Cr3Fe3N2 (P321)

Cr3Fe3N2 was derived from Cr3N (P6322; itself a constructed crystal) by making a 1 + 1 superlattice of Cr and Fe (0001) planes.

Method
PBEsol: plane-wave DFT (VASP), gave the structure
HSE06: hybrid DFT (VASP), at the PBEsol geometry
MACE-MPA-0: machine-learned potential, relaxed for itself
mBEEF: meta-GGA DFT (VASP), at the PBEsol geometry

Computing times, on virtual CPUs of a shared AMD EPYC server
Method | k-points | One run
PBEsol (VASP) | 8×9×9 | not given
mBEEF (VASP) | 8×9×9 | not given
r2SCAN (VASP) | 8×9×9 | not given
HSE06 (VASP) | 5×5×5 | not given
RPA@PBEsol (VASP) | n/a | not given
MACE-MPA-0 | n/a | under 1 s on 1 CPU
PBEsol+DMFT (w2dynamics) | 10×10×10 | 14 min on 8 CPUs
One run is the wall time to compute the 8-atom cell from scratch, at fixed geometry with those k-points, plus any analysis of its bands, orbitals and charges, which differs between methods. The RPA's time for a cell covers about twenty starts of its program, on the primitive cell and several k-meshes, which count as one run. DMFT's k-points and times are for primitive cells, which can have fewer atoms, and one run covers its bands and all the iterations of its loop.

mBEEF is a meta-GGA that was fitted to molecules, solids and adsorption together. The density of states is a broadened average over interpolated bands, and can be 20% or more from the value at the Fermi level itself. The spins were started parallel, and another order may lie lower.

Structure
The crystal is trigonal, P321 (No. 150), with a = 4.586 Å, c = 4.271 Å. Its sites are N 2d (1/3, 2/3, 0.250); Fe 3e (0, 0.3213, 0); Cr 3f (0, 0.6777, 1/2).

Properties
Property | Method and value
Formation energy (eV/atom) | PBEsol gives −0.231, MACE-MPA-0 gives −0.157
Spin moment per atom (μB) | PBEsol gives 0.72, HSE06 gives 0.97, mBEEF gives 1.14
Volume per atom (Å³) | PBEsol gives 9.72, MACE-MPA-0 gives 9.60
Bulk modulus (GPa) | MACE-MPA-0 gives 207
Density of states within 0.4 eV of E_F (states/eV per atom) | PBEsol gives 1.13, mBEEF gives 0.86

It has no band gap in PBEsol, and the states at the Fermi level are mainly Cr d and Fe d. r2SCAN in the program VASP disagrees on the spin moment per atom, giving 1.86 μB. Dynamical mean-field theory (PBEsol+DMFT in w2dynamics; U = 5.7 eV and J = 0.7 eV on Cr d; U = 7.2 eV and J = 0.82 eV on Fe d; a static U of 6 eV on N p) describes the paramagnet at 600 K. Such results depend on U and J, and some true Mott insulators stay metals. The paramagnet is a metal whose quasiparticles are damped, so its mass enhancement is rough. It has a mass enhancement of 2.2 and unscreened d moments of up to 1.1 μB.

Stability
At 0 K, MACE-MPA-0 finds no imaginary vibration in a supercell of 64 atoms. The RPA's numerical error is about 5 meV per atom in a crystal with a clear gap and 15 in one without (40 in a magnetic metal), or at times three times that, so it doesn't resolve smaller differences. Its formation energies count from magnetic elements whose own energies can be 0.1 to 0.2 eV per atom off. In RPA@PBEsol (VASP), at the PBEsol geometry and so with some strain energy, this crystal's formation energy from the elements is −0.056 eV/atom.